Relaxed point defects in ScMgReN4 (Imma)

Each is one defect in a periodic cell, named by the atoms that it adds and removes. Nearby atoms may have rearranged, and its site needn't be the most stable one. Unless it was free, the lattice is the bulk crystal's, which may come from another functional.

One Mg vacancy (Mg11N48Re12Sc12), loosely relaxed in r2SCAN:
83
Lattice="6.0886 0 8.662 6.0886 0 -8.662 3.0443 9.3292 4.331" pbc="T T T"
N 6.067 0.039 -6.499
Mg 7.601 4.635 -6.483
Re 6.049 1.544 -5.462
N 7.538 1.549 -4.49
Sc 3.078 0.009 -4.3
Sc 9.04 0.029 -4.342
N 4.597 1.548 -4.283
N 7.582 4.696 -4.34
Sc 9.115 6.211 -4.349
Sc 9.014 3.101 -4.247
Re 6.065 4.743 -3.254
Mg 4.602 1.702 -2.175
Mg 10.625 1.707 -2.154
N 6.03 3.303 -2.231
N 6.093 6.222 -2.171
N 9.127 6.222 -2.157
Mg 7.61 7.794 -2.164
N 9.19 3.303 -2.096
Re 9.154 4.744 -1.073
Sc 6.205 3.101 -0.08
N 10.645 7.634 -0.127
Sc 6.18 0.029 0.019
Sc 12.141 0.009 -0.027
N 1.574 1.543 -0.001
N 4.612 1.54 -0.021
N 10.623 1.548 -0.045
Sc 12.174 3.089 0.016
N 4.569 4.654 0.005
N 7.637 4.697 0.013
N 10.663 4.679 -0.016
Sc 6.105 6.211 0.022
N 7.719 7.828 0.11
N 7.682 1.55 0.164
Re 9.285 7.687 1.044
Re 3.081 1.544 1.055
Re 9.172 1.544 1.135
N 3.045 0.058 2.115
N 3.048 3.014 2.108
N 9.174 6.231 2.114
N 3.017 6.284 2.121
N 9.912 9.145 2.148
N 9.152 0.039 2.172
N 6.086 0.058 2.222
N 6.085 3.014 2.226
N 9.157 3.058 2.154
N 12.153 3.058 2.181
Mg 4.566 4.616 2.168
Mg 7.62 4.634 2.156
Mg 10.654 4.642 2.167
N 12.135 6.23 2.22
N 6.115 6.283 2.214
N 11.389 9.141 2.188
N 6.168 9.303 2.211
Re 6.122 7.791 3.23
Re 6.051 1.545 3.281
Re 12.023 7.686 3.29
N 13.59 7.829 4.224
N 7.557 1.543 4.337
Sc 9.136 3.089 4.321
N 7.557 4.633 4.319
N 4.563 4.654 4.331
N 4.611 7.791 4.267
N 7.639 7.816 4.286
N 4.52 1.541 4.357
N 10.645 4.68 4.351
Sc 9.057 6.17 4.382
N 10.664 7.633 4.462
Re 6.068 4.662 5.394
N 6.116 6.169 6.414
Mg 4.588 7.767 6.412
Mg 7.612 1.56 6.5
N 6.097 3.189 6.453
N 9.125 3.188 6.545
Mg 7.61 7.823 6.499
N 9.105 6.169 6.582
Mg 10.632 7.766 6.585
Re 9.153 4.662 7.603
Sc 6.161 6.169 8.615
N 7.664 4.634 8.678
N 7.581 7.816 8.712
N 10.609 7.79 8.73
Re 9.098 7.791 9.767
N 9.054 9.304 10.785

One Mg vacancy (Mg11N48Re12Sc12, charge +2, atomic moments summing to 1.4 μB), loosely relaxed in r2SCAN:
83
Lattice="6.0886 0 8.662 6.0886 0 -8.662 3.0443 9.3292 4.331" pbc="T T T"
N 6.07 0.035 -6.49
Re 6.047 1.537 -5.453
N 7.536 1.526 -4.47
Sc 3.059 0.01 -4.307
N 4.598 1.531 -4.269
N 7.578 4.71 -4.346
Sc 8.982 3.109 -4.214
Re 6.058 4.744 -3.267
Mg 4.544 1.742 -2.157
N 6.028 3.3 -2.248
N 6.075 6.218 -2.183
Mg 7.61 7.776 -2.164
N 9.192 3.3 -2.078
N 9.145 6.218 -2.145
Re 9.162 4.745 -1.06
N 10.622 1.53 -0.057
Sc 6.24 3.108 -0.113
N 10.614 7.648 -0.098
Sc 12.161 0.01 -0.019
N 1.576 1.544 -0.004
N 4.611 1.565 -0.024
Sc 12.172 3.087 0.028
N 4.559 4.632 0.001
N 7.642 4.711 0.019
N 10.67 4.688 0.009
Sc 6.056 6.194 0.017
Sc 6.115 0.072 0.15
N 7.684 1.525 0.144
N 7.695 7.785 0.053
Re 3.078 1.548 1.045
Re 9.22 7.696 1.004
Re 9.173 1.537 1.126
N 3.056 0.036 2.081
N 3.042 2.995 2.114
N 9.15 3.05 2.144
N 3.012 6.283 2.128
N 9.171 6.266 2.052
N 11.315 9.192 2.141
N 9.15 0.035 2.163
N 6.091 2.996 2.221
N 12.159 3.05 2.191
Mg 1.533 4.623 2.176
Mg 4.566 4.589 2.167
Mg 7.598 4.624 2.16
Mg 10.655 4.616 2.168
N 6.119 6.283 2.208
N 9.992 9.195 2.192
N 6.184 9.299 2.199
N 6.075 0.037 2.254
N 12.139 6.265 2.285
Re 6.134 7.788 3.222
Re 6.054 1.549 3.29
Re 12.089 7.697 3.331
Sc 3.016 0.073 4.185
N 7.556 1.544 4.34
Sc 9.137 3.087 4.307
N 4.573 4.632 4.334
N 7.563 4.639 4.313
N 10.639 4.689 4.326
Sc 3.075 6.194 4.318
N 4.627 7.789 4.26
N 7.664 7.813 4.272
N 13.614 7.786 4.282
N 4.52 1.566 4.359
Sc 9.059 6.157 4.424
N 10.695 7.648 4.433
Re 6.076 4.664 5.392
N 6.11 6.175 6.421
Mg 4.585 7.767 6.4
Mg 7.61 1.557 6.499
Mg 4.589 1.742 6.493
N 6.117 3.204 6.455
N 9.102 3.204 6.542
Mg 7.61 7.78 6.499
N 9.111 6.175 6.577
Mg 10.635 7.768 6.597
Re 9.144 4.664 7.606
Sc 6.161 6.156 8.574
N 7.657 4.639 8.684
N 7.556 7.813 8.726
N 10.594 7.789 8.737
Re 9.086 7.788 9.775
N 9.037 9.299 10.798

One Mg vacancy (Mg11N48Re12Sc12, charge +1, atomic moments summing to 0.7 μB), loosely relaxed in r2SCAN:
83
Lattice="6.0886 0 8.662 6.0886 0 -8.662 3.0443 9.3292 4.331" pbc="T T T"
N 6.067 0.035 -6.49
Mg 7.605 4.633 -6.476
Re 6.044 1.538 -5.451
N 7.533 1.529 -4.471
Sc 3.065 0.007 -4.305
N 4.592 1.54 -4.271
N 7.58 4.698 -4.335
Sc 8.993 3.098 -4.232
Re 6.058 4.739 -3.258
Mg 4.546 1.734 -2.157
Mg 10.657 1.727 -2.161
N 6.023 3.298 -2.236
N 6.079 6.219 -2.178
Mg 7.608 7.784 -2.162
N 9.189 3.297 -2.086
N 9.135 6.218 -2.145
Re 9.156 4.739 -1.063
N 10.623 1.537 -0.05
Sc 6.223 3.098 -0.094
N 10.62 7.635 -0.113
Sc 12.152 0.006 -0.019
N 1.571 1.539 -0.001
N 4.609 1.549 -0.022
Sc 12.172 3.088 0.028
N 4.56 4.639 0.003
N 7.634 4.699 0.013
N 10.663 4.68 0
Sc 6.074 6.197 0.019
Sc 6.143 0.046 0.09
N 7.683 1.531 0.148
N 7.701 7.803 0.079
Re 9.244 7.692 1.019
Re 3.077 1.542 1.051
Re 9.171 1.539 1.128
N 3.048 0.043 2.095
N 3.041 3.001 2.113
N 9.151 3.053 2.145
N 3.013 6.282 2.128
N 9.168 6.251 2.089
N 11.355 9.128 2.137
N 6.078 0.045 2.243
N 9.148 0.036 2.168
N 6.085 3.002 2.226
N 12.154 3.052 2.194
Mg 4.563 4.595 2.169
Mg 7.61 4.633 2.154
Mg 10.653 4.636 2.17
N 6.113 6.282 2.211
N 9.977 9.118 2.207
N 6.171 9.299 2.206
N 12.138 6.251 2.251
Re 6.126 7.788 3.227
Re 6.049 1.544 3.287
Re 12.064 7.693 3.32
Sc 2.987 0.045 4.25
N 7.555 1.54 4.339
Sc 9.131 3.088 4.31
N 4.567 4.639 4.335
N 7.558 4.637 4.316
N 10.641 4.682 4.339
Sc 3.053 6.194 4.323
N 4.616 7.786 4.264
N 7.647 7.812 4.281
N 13.605 7.8 4.262
N 4.516 1.549 4.361
Sc 9.058 6.163 4.393
N 10.686 7.639 4.451
Re 6.071 4.661 5.395
N 6.109 6.169 6.422
Mg 4.586 7.764 6.405
Mg 7.603 1.558 6.498
N 6.108 3.196 6.458
N 9.103 3.198 6.542
Mg 7.607 7.793 6.499
N 9.106 6.17 6.579
Mg 10.629 7.765 6.597
Re 9.144 4.663 7.606
Sc 6.159 6.16 8.61
N 7.659 4.636 8.686
N 7.569 7.809 8.717
N 10.599 7.786 8.737
Re 9.089 7.787 9.773
N 9.04 9.298 10.795

One Mg vacancy (Mg11N48Re12Sc12, charge +4), loosely relaxed in r2SCAN:
83
Lattice="6.0886 0 8.662 6.0886 0 -8.662 3.0443 9.3292 4.331" pbc="T T T"
N 6.06 0.05 -6.485
Re 6.053 1.565 -5.466
N 7.53 1.594 -4.446
N 4.578 1.575 -4.329
N 7.616 4.634 -4.281
Re 6.165 4.628 -3.236
N 6.132 6.101 -2.262
Mg 4.655 1.435 -2.223
Mg 7.616 7.792 -2.175
N 6.485 3.011 -1.966
N 9.121 6.088 -2.05
N 7.648 2.811 -1.321
Re 9.09 4.662 -1.009
N 7.611 1.873 -0.368
N 10.591 1.599 -0.054
N 4.48 1.424 -0.038
N 1.522 1.543 -0.006
N 4.542 4.705 -0.023
N 10.574 4.689 -0.019
N 7.595 7.743 -0.049
N 10.627 7.703 -0.019
N 7.726 4.846 0.107
Sc 6.038 6.284 0.065
Sc 11.99 9.314 0.15
Sc 5.715 3.023 0.204
Re 9.147 1.605 1.012
Re 9.101 7.655 1.033
Re 3.005 1.511 1.061
N 9.109 0.124 2.017
N 3.092 3.08 2.022
N 9.081 9.106 2.033
N 3.005 0.08 2.142
N 6.144 0.146 2.114
N 9.17 3.025 2.076
N 9.124 6.189 2.143
N 3.042 6.268 2.119
N 6.103 3.089 2.236
N 12.161 3.071 2.159
Mg 7.567 4.695 2.246
Mg 10.687 4.682 2.18
Mg 4.562 4.764 2.202
N 12.207 6.23 2.208
N 6.079 6.28 2.227
N 6.097 9.24 2.193
N 12.278 9.171 2.282
Re 6.09 1.556 3.247
Re 12.214 7.702 3.283
Re 6.102 7.78 3.259
Sc 3.06 2.987 4.065
Sc 9.196 9.269 4.158
Sc 9.14 0.012 4.315
N 4.562 1.5 4.298
N 7.573 1.556 4.316
Sc 3.089 6.226 4.298
Sc 9.11 6.221 4.337
N 4.612 7.767 4.341
N 7.612 7.788 4.321
N 10.675 7.754 4.338
Sc 3.066 9.291 4.341
Sc 9.144 3.102 4.381
N 4.523 4.595 4.376
N 7.555 4.626 4.394
N 10.771 4.626 4.398
N 13.707 7.718 4.367
Re 6.043 4.627 5.435
Mg 4.702 1.328 6.399
N 6.061 6.123 6.446
Mg 7.657 1.532 6.513
N 5.97 3.112 6.471
N 9.228 3.15 6.532
N 9.133 6.167 6.531
Mg 4.581 7.781 6.507
Mg 10.618 7.788 6.471
Mg 7.609 7.862 6.491
Re 9.138 4.672 7.544
Sc 6.11 3.119 8.638
N 7.649 4.654 8.596
N 10.619 7.795 8.62
Sc 6.141 6.255 8.657
N 7.636 7.82 8.672
Re 9.138 7.761 9.721
Mg 7.619 4.677 10.769
N 9.21 9.218 10.789

One Mg vacancy (Mg11N48Re12Sc12, charge +3, atomic moments summing to 0.7 μB), loosely relaxed in r2SCAN:
83
Lattice="6.0886 0 8.662 6.0886 0 -8.662 3.0443 9.3292 4.331" pbc="T T T"
N 6.064 0.052 -6.488
Re 6.061 1.57 -5.47
N 7.542 1.584 -4.465
N 4.59 1.583 -4.327
N 7.628 4.653 -4.273
Re 6.185 4.652 -3.206
Mg 4.696 1.476 -2.22
N 6.135 6.151 -2.249
Mg 7.614 7.802 -2.175
N 6.543 3.07 -1.996
N 9.098 6.06 -2.044
N 7.789 2.804 -1.423
Re 9.04 4.646 -0.979
N 7.687 1.892 -0.375
N 10.611 1.612 -0.055
N 4.538 1.491 -0.029
N 1.553 1.563 -0.001
N 4.55 4.715 -0.014
N 10.555 4.672 -0.018
N 10.639 7.72 -0.021
N 7.606 7.767 -0.042
N 7.685 4.859 0.142
Sc 6.044 6.305 0.062
Sc 12.017 9.325 0.144
Sc 5.838 3.082 0.16
Re 9.151 1.64 1.008
Re 9.113 7.676 1.039
Re 3.045 1.544 1.058
N 9.092 0.151 2.009
N 3.088 3.097 2.047
N 9.095 9.126 2.04
N 3.033 0.102 2.13
N 6.151 0.16 2.128
N 9.182 3.057 2.095
N 3.055 6.285 2.127
N 6.108 3.1 2.239
N 12.174 3.079 2.162
Mg 10.691 4.684 2.192
Mg 4.572 4.757 2.2
N 9.142 6.22 2.154
N 12.211 6.23 2.211
N 6.087 6.304 2.241
N 6.113 9.265 2.198
Mg 7.584 4.713 2.259
N 12.294 9.16 2.274
Re 6.096 1.575 3.254
Re 12.228 7.704 3.286
Re 6.119 7.805 3.268
Sc 3.051 3.002 4.092
Sc 9.254 9.325 4.161
Sc 9.15 0.035 4.314
N 4.567 1.521 4.312
N 7.582 1.577 4.322
Sc 3.101 6.231 4.315
Sc 9.131 6.246 4.343
N 7.637 7.822 4.32
N 10.689 7.769 4.339
Sc 3.08 9.308 4.343
Sc 9.163 3.122 4.379
N 4.538 4.606 4.379
N 10.784 4.628 4.425
N 7.569 4.651 4.402
N 13.725 7.731 4.364
N 4.625 7.783 4.35
Re 6.054 4.645 5.439
Mg 4.693 1.353 6.42
Mg 7.67 1.555 6.515
N 5.996 3.13 6.472
N 9.236 3.17 6.539
N 6.064 6.144 6.452
N 9.142 6.186 6.54
Mg 4.588 7.797 6.511
Mg 10.635 7.804 6.476
Mg 7.624 7.878 6.49
Re 9.148 4.688 7.555
Sc 6.11 3.129 8.643
N 7.654 4.667 8.605
N 10.621 7.818 8.631
Sc 6.129 6.253 8.657
N 7.639 7.82 8.673
Re 9.141 7.776 9.728
Mg 7.626 4.688 10.78
N 9.212 9.24 10.791

One Mg vacancy (Mg25N104Re26Sc26, charge -2), relaxed in r2SCAN:
181
Lattice="-3.0443 -3.1097 12.993 -9.133 9.3292 4.331 -6.0886 -12.439 0" pbc="T T T"
Re -3.044 -4.669 1.077
N -9.14 -9.391 2.111
Mg -7.617 -7.766 2.148
N -9.14 -6.167 2.125
N -3.053 -3.173 2.114
Mg -1.53 -1.563 2.148
N -3.052 0.062 2.112
N -6.112 -9.364 2.17
Mg -4.568 -7.78 2.162
N -6.088 -6.145 2.198
N -6.081 -3.162 2.207
Mg -7.603 -1.563 2.183
Mg -4.567 -1.55 2.165
N -6.081 0.063 2.221
Mg -4.565 4.66 2.167
Re -6.131 -10.883 3.189
Re -6.093 -4.656 3.244
Re -12.177 -4.66 3.255
Re -6.082 1.555 3.261
N -7.608 -10.883 4.32
Sc -9.117 -9.328 4.328
N -10.686 -7.775 4.34
N -7.611 -7.741 4.3
N -4.585 -7.75 4.318
Sc -9.144 -6.212 4.338
N -13.673 -4.665 4.325
N -10.69 -4.654 4.34
N -7.588 -4.653 4.32
N -4.602 -4.661 4.319
Sc -9.145 -3.104 4.348
Sc -3.05 -3.115 4.325
N -13.673 -1.551 4.336
N -4.6 -1.555 4.341
N -1.521 -1.585 4.297
Sc -9.14 -0.002 4.344
Sc -3.029 0 4.329
N -10.681 1.551 4.327
N -7.577 1.552 4.337
N -4.587 1.555 4.331
Sc -9.136 3.104 4.338
N -10.681 4.666 4.338
N -7.582 4.667 4.35
Sc -9.132 6.22 4.332
N -10.687 -1.555 4.355
N -7.585 -1.558 4.354
Re -6.114 -7.696 5.38
Re -12.186 -1.553 5.434
Re -6.088 -1.551 5.421
Re -6.086 4.664 5.42
Mg -7.509 -10.884 6.44
N -6.161 -9.14 6.402
N -12.175 3.17 6.449
N -9.122 -9.265 6.535
N -12.173 -6.281 6.455
N -9.135 -6.271 6.543
N -6.095 -6.218 6.455
Mg -13.704 -4.661 6.502
Mg -7.619 -4.65 6.503
Mg -10.669 -4.642 6.525
Mg -4.567 -4.644 6.5
N -15.246 -3.074 6.504
N -12.19 -3.04 6.479
N -6.091 -3.041 6.464
N -3.04 -3.039 6.535
N -12.188 -0.066 6.479
N -6.086 -0.054 6.458
N -3.034 -0.057 6.538
Mg -10.672 1.528 6.516
Mg -7.614 1.548 6.506
Mg -4.542 1.556 6.5
N -9.139 3.149 6.545
N -6.084 3.165 6.456
N -9.134 6.143 6.534
N -9.148 -3.043 6.558
N -9.147 -0.069 6.564
Re -9.119 -7.775 7.576
Re -9.172 -1.556 7.614
Re -3.033 -1.547 7.579
Re -9.133 4.65 7.575
N -13.79 -1.555 8.53
N -7.593 -10.882 8.638
Sc -5.977 -9.335 8.565
N -7.618 -7.789 8.641
N -7.637 4.65 8.647
N -10.626 4.66 8.646
N -10.611 -10.886 8.663
Sc -12.167 -9.333 8.655
N -10.616 -7.782 8.65
Sc -12.174 -6.218 8.673
Sc -6.091 -6.221 8.651
N -13.717 -4.693 8.652
N -7.649 -4.656 8.674
N -10.647 -4.65 8.684
N -4.539 -4.65 8.679
Sc -6.097 -3.105 8.67
N -10.672 -1.556 8.687
N -7.654 -1.552 8.662
N -4.536 -1.551 8.652
Sc -6.088 0.001 8.663
N -10.645 1.537 8.684
N -7.639 1.551 8.674
Sc -12.18 3.101 8.672
Sc -12.287 -3.103 8.759
Sc -12.289 -0.009 8.759
Re -9.093 -10.882 9.711
Re -15.246 -4.742 9.711
Re -9.145 -4.663 9.748
Re -9.143 1.547 9.746
N -15.295 -3.299 10.733
N -9.117 -12.369 10.761
N -9.116 -9.395 10.767
N -6.075 -9.398 10.846
Mg -13.698 -7.794 10.825
Mg -10.645 -7.788 10.822
Mg -7.595 -7.797 10.8
N -15.224 -6.219 10.787
N -9.129 -6.167 10.781
N -9.143 -3.173 10.79
N -3.037 -3.149 10.78
Mg -7.634 -1.556 10.825
Mg -4.562 -1.548 10.819
N -9.142 0.057 10.787
N -9.136 3.039 10.791
Mg -10.655 4.665 10.828
N -12.174 -9.397 10.862
N -12.17 -6.221 10.87
N -6.092 -6.158 10.87
N -12.104 -3.298 10.923
N -6.092 -3.165 10.869
Mg -10.756 -1.555 10.885
N -6.09 0.055 10.867
N -12.103 0.19 10.924
N -12.174 3.11 10.87
Re -12.177 -10.887 11.904
Re -12.151 -4.742 11.944
Re -6.09 -4.664 11.905
Re -12.151 1.633 11.945
Sc -15.109 -3.1 12.898
Sc -9.128 -15.543 12.987
Sc -9.124 -12.436 12.981
N -10.68 -10.88 12.971
N -7.578 -10.883 12.97
Sc -9.12 -9.335 12.977
N -13.662 -7.776 13.007
N -10.676 -7.786 13.005
N -7.574 -7.785 12.985
Sc -15.217 -6.21 12.984
Sc -9.12 -6.226 12.986
N -13.68 -4.689 13.007
N -10.654 -4.697 13.024
N -7.578 -4.663 12.985
N -4.594 -4.667 12.975
N -16.753 -4.647 12.972
Sc -9.147 -3.11 12.996
N -10.656 -1.555 13.005
N -7.589 -1.554 12.994
N -4.599 -1.551 12.988
Sc -9.147 0.001 12.996
N -13.681 1.583 13.004
N -10.654 1.586 13.028
N -7.576 1.556 12.984
Sc -9.126 3.116 13.001
N -10.684 4.669 13.01
N -13.608 -1.554 13.126
Re -12.171 -7.781 14.081
Re -12.134 -1.556 14.136
Re -6.094 -1.555 14.063
Re -12.177 4.68 14.081
N -12.176 -6.293 15.127
Mg -16.726 -4.637 15.14
N -12.175 3.186 15.123
N -15.223 -6.279 15.208
Mg -13.697 -4.658 15.163
N -12.153 -3.075 15.155
N -15.21 -3.043 15.177
N -9.124 -0.062 15.213
N -12.151 -0.035 15.151
Mg -13.693 1.551 15.153
Mg -10.646 1.563 15.177
N -9.123 3.173 15.212
Re -15.212 -1.556 16.222

One Mg vacancy (Mg25N104Re26Sc26, charge -1, atomic moments summing to 0.7 μB), relaxed in r2SCAN:
181
Lattice="-3.0443 -3.1097 12.993 -9.133 9.3292 4.331 -6.0886 -12.439 0" pbc="T T T"
Re -3.044 -4.669 1.075
N -9.139 -9.391 2.11
Mg -7.618 -7.765 2.146
N -9.141 -6.167 2.124
N -3.053 -3.172 2.112
Mg -1.531 -1.563 2.147
N -3.053 0.062 2.11
N -6.113 -9.363 2.169
Mg -4.568 -7.778 2.157
N -6.089 -6.145 2.197
N -6.081 -3.162 2.206
Mg -7.604 -1.564 2.183
Mg -4.568 -1.55 2.163
N -6.083 0.062 2.22
Mg -4.566 4.66 2.167
Re -6.131 -10.883 3.187
Re -6.093 -4.657 3.243
Re -12.178 -4.66 3.255
Re -6.082 1.555 3.261
N -7.609 -10.884 4.317
Sc -9.119 -9.33 4.323
N -10.685 -7.775 4.339
N -7.608 -7.74 4.301
N -4.59 -7.748 4.317
Sc -9.147 -6.21 4.334
N -13.674 -4.665 4.325
N -10.691 -4.653 4.339
N -7.588 -4.654 4.319
N -4.601 -4.661 4.317
Sc -9.145 -3.104 4.346
Sc -3.051 -3.115 4.321
N -4.6 -1.555 4.339
N -1.519 -1.586 4.298
N -13.673 -1.55 4.337
Sc -9.139 -0.002 4.341
Sc -3.03 0.002 4.323
N -10.683 1.55 4.324
N -7.577 1.552 4.336
N -4.586 1.555 4.331
Sc -9.136 3.104 4.335
N -10.682 4.665 4.336
N -7.58 4.667 4.35
Sc -9.134 6.22 4.331
N -10.688 -1.554 4.355
N -7.584 -1.559 4.353
Re -6.114 -7.696 5.379
Re -12.186 -1.552 5.433
Re -6.087 -1.55 5.419
Re -6.084 4.663 5.418
Mg -7.504 -10.885 6.437
N -6.159 -9.146 6.403
N -12.175 3.17 6.447
N -9.116 -9.264 6.532
N -12.169 -6.28 6.454
N -9.133 -6.271 6.544
N -6.096 -6.219 6.452
Mg -13.705 -4.661 6.5
Mg -10.67 -4.639 6.522
Mg -7.62 -4.647 6.501
Mg -4.567 -4.643 6.499
N -15.247 -3.073 6.504
N -12.191 -3.039 6.48
N -6.088 -3.041 6.463
N -3.039 -3.039 6.535
N -12.188 -0.065 6.477
N -6.084 -0.053 6.458
N -3.03 -0.056 6.536
Mg -10.672 1.531 6.511
Mg -7.613 1.551 6.503
Mg -4.542 1.557 6.5
N -9.137 3.149 6.543
N -6.08 3.163 6.455
N -9.132 6.142 6.532
N -9.148 -3.043 6.556
N -9.146 -0.069 6.564
Re -9.118 -7.775 7.577
Re -9.171 -1.557 7.612
Re -3.032 -1.548 7.58
Re -9.132 4.649 7.573
N -13.792 -1.552 8.531
N -7.594 -10.883 8.638
Sc -5.977 -9.339 8.57
N -10.614 -7.784 8.648
N -7.617 -7.788 8.641
N -10.625 4.661 8.645
N -7.637 4.65 8.645
N -10.612 -10.885 8.662
Sc -12.168 -9.333 8.654
Sc -12.174 -6.22 8.668
Sc -6.094 -6.219 8.655
N -13.72 -4.693 8.65
N -10.65 -4.65 8.682
N -7.653 -4.655 8.674
N -4.542 -4.65 8.678
Sc -6.098 -3.105 8.67
N -10.673 -1.555 8.684
N -7.655 -1.552 8.661
N -4.535 -1.551 8.65
Sc -6.089 0 8.662
N -10.647 1.54 8.68
N -7.643 1.551 8.673
Sc -12.179 3.106 8.665
Sc -12.29 -3.1 8.752
Sc -12.287 -0.01 8.751
Re -9.096 -10.881 9.71
Re -15.246 -4.742 9.71
Re -9.149 -4.663 9.745
Re -9.146 1.548 9.743
N -15.295 -3.296 10.736
N -9.121 -12.369 10.759
N -9.119 -9.395 10.766
N -6.076 -9.399 10.842
Mg -13.699 -7.795 10.824
Mg -10.647 -7.791 10.821
Mg -7.596 -7.8 10.801
N -15.223 -6.219 10.785
N -9.134 -6.167 10.779
N -9.151 -3.174 10.79
N -3.041 -3.15 10.781
Mg -7.636 -1.557 10.824
Mg -4.565 -1.551 10.82
N -9.148 0.056 10.786
N -9.14 3.039 10.789
Mg -10.656 4.665 10.827
N -12.178 -9.397 10.86
N -12.17 -6.22 10.871
N -6.097 -6.159 10.869
N -12.107 -3.292 10.92
N -6.098 -3.164 10.868
Mg -10.762 -1.554 10.885
N -6.094 0.054 10.866
N -12.105 0.187 10.919
N -12.177 3.11 10.869
Re -12.18 -10.888 11.904
Re -12.153 -4.742 11.944
Re -6.094 -4.664 11.905
Re -12.153 1.633 11.944
Sc -15.114 -3.099 12.905
Sc -9.131 -15.543 12.987
Sc -9.127 -12.437 12.982
N -10.683 -10.88 12.97
N -7.579 -10.884 12.968
Sc -9.122 -9.334 12.977
N -13.665 -7.776 13.005
N -10.678 -7.785 13.004
N -7.576 -7.785 12.984
Sc -15.22 -6.215 12.988
Sc -9.119 -6.228 12.988
N -13.677 -4.69 13.006
N -10.659 -4.698 13.021
N -7.581 -4.663 12.984
N -4.598 -4.667 12.974
N -16.753 -4.649 12.974
Sc -9.148 -3.109 12.999
N -10.658 -1.555 13.005
N -7.592 -1.555 12.992
N -4.601 -1.551 12.986
Sc -9.148 -0.001 13
N -13.68 1.584 13.003
N -10.659 1.587 13.026
N -7.578 1.555 12.984
Sc -9.127 3.116 13.002
N -10.686 4.669 13.01
N -13.609 -1.557 13.123
Re -12.174 -7.781 14.08
Re -12.135 -1.557 14.136
Re -6.096 -1.554 14.061
Re -12.179 4.68 14.081
N -12.178 -6.293 15.126
Mg -16.728 -4.641 15.142
N -12.178 3.186 15.122
N -15.225 -6.279 15.208
Mg -13.698 -4.66 15.166
N -12.154 -3.076 15.154
N -15.212 -3.045 15.177
N -9.125 -0.062 15.212
N -12.152 -0.037 15.15
Mg -13.695 1.551 15.154
Mg -10.647 1.563 15.177
N -9.125 3.172 15.212
Re -15.214 -1.557 16.221
